Relaxed structures: In0.75Al0.25As/AlSb on In0.875Al0.125As(001)

Each layer is strained to the substrate's lattice, and an alloy is one quasirandom cell.

A superlattice of the two layers (Al29As24In19Sb24), relaxed in r2SCAN:
96
Lattice="8.5334 0 0 0 8.5334 0 0 0 36.603" pbc="T T T"
In 0.005 4.273 0.727
Al 4.262 4.273 0.711
In 0.006 8.528 0.732
In 4.263 8.528 0.661
As 6.283 4.272 2.132
As 2.251 4.282 2.152
As 2.164 8.518 2.231
As 6.372 8.528 2.211
In 2.203 2.149 3.708
In 6.332 2.15 3.7
In 6.336 6.383 3.717
In 2.205 6.383 3.763
As 8.53 2.143 5.124
As 8.515 6.392 5.174
As 4.271 2.134 5.346
As 4.296 6.4 5.394
Al 4.285 0.021 6.686
In 8.504 0.023 6.672
Al 4.286 4.246 6.678
In 8.504 4.246 6.668
As 2.232 4.265 8.026
As 2.239 0.001 8.055
As 6.281 0.103 8.15
As 6.292 4.164 8.123
In 2.19 2.148 9.571
Al 6.34 2.151 9.568
In 2.197 6.384 9.568
In 6.34 6.386 9.567
As 8.43 2.135 10.904
As 0.001 6.402 11.001
As 4.371 2.233 11.082
As 4.269 6.302 11.181
In 4.286 0.026 12.549
In 8.509 0.028 12.489
Al 4.287 4.244 12.541
In 8.512 4.242 12.488
As 2.221 4.239 13.916
As 2.115 0.021 14.015
As 6.31 4.261 13.964
As 6.416 0.003 14.065
In 2.146 2.158 15.531
In 6.388 2.159 15.549
In 2.146 6.371 15.483
In 6.388 6.371 15.538
As 4.262 2.138 17.105
As 0.006 2.154 17.078
As 0.015 6.378 17.056
As 4.252 6.394 17.082
Al 0.007 4.271 18.393
Al 4.261 4.271 18.4
Al 0.006 8.528 18.354
Al 4.261 8.528 18.389
Sb 2.125 8.531 19.944
Sb 6.409 8.529 19.932
Sb 2.132 4.268 19.963
Sb 6.403 4.271 19.95
Al 2.131 2.129 21.513
Al 6.404 2.129 21.502
Al 2.131 6.404 21.516
Al 6.404 6.404 21.51
Sb 4.27 2.131 23.073
Sb 8.531 2.132 23.078
Sb 4.269 6.402 23.077
Sb 8.532 6.401 23.082
Al 0 0.001 24.645
Al 4.269 0.001 24.642
Al 0 4.266 24.645
Al 4.269 4.266 24.642
Sb 2.135 0 26.207
Sb 6.401 0 26.209
Sb 2.133 4.266 26.211
Sb 6.402 4.266 26.213
Al 2.132 2.13 27.776
Al 6.403 2.13 27.777
Al 2.132 6.403 27.776
Al 6.403 6.403 27.777
Sb 0.001 2.121 29.347
Sb 4.268 2.13 29.337
Sb 0.001 6.412 29.349
Sb 4.268 6.403 29.338
Al 0 0.001 30.94
Al 4.268 0.001 30.907
Al 0 4.266 30.894
Al 4.268 4.266 30.896
Sb 2.152 0.002 32.494
Sb 6.383 0.003 32.497
Sb 2.133 4.265 32.454
Sb 6.403 4.264 32.458
Al 2.151 2.151 34.045
Al 2.151 6.383 34.039
Al 6.384 6.382 34.042
Al 6.385 2.151 34.053
Sb 0.005 2.132 35.571
Sb 4.264 2.234 35.63
Sb 4.266 6.3 35.618
Sb 0.002 6.402 35.559
